Relaxed structures from a DFT study of a free-standing 1.83 nm thick (100) film of ZrN (Fm-3m); 8 atomic layers

They can include metastable forms, forms that only their symmetry keeps from distorting, and reference structures, such as a clean host or a free molecule. Many lattices were held, and may come from another functional.

A film (8 N and 8 Zr atoms), relaxed in PBEsol:
16
Lattice="3.2402 0 0 0 3.2402 0 0 0 31" pbc="T T F"
N 0 0 7.497
Zr 1.62 1.62 7.667
Zr 0 0 9.839
N 1.62 1.62 9.808
N 0 0 12.116
Zr 1.62 1.62 12.08
N 1.62 1.62 14.34
Zr 0 0 14.379
Zr 1.62 1.62 16.621
N 0 0 16.66
Zr 0 0 18.92
N 1.62 1.62 18.884
N 0 0 21.192
Zr 1.62 1.62 21.161
Zr 0 0 23.333
N 1.62 1.62 23.503

A film (8 N and 8 Zr atoms), relaxed in r2SCAN:
16
Lattice="3.2402 0 0 0 3.2402 0 0 0 31" pbc="T T F"
N 0 0 7.414
Zr 1.62 1.62 7.59
Zr 0 0 9.777
N 1.62 1.62 9.752
Zr 1.62 1.62 12.039
N 0 0 12.085
N 1.62 1.62 14.322
Zr 0 0 14.375
Zr 1.62 1.62 16.625
N 0 0 16.678
N 1.62 1.62 18.915
Zr 0 0 18.961
N 0 0 21.248
Zr 1.62 1.62 21.223
Zr 0 0 23.41
N 1.62 1.62 23.586
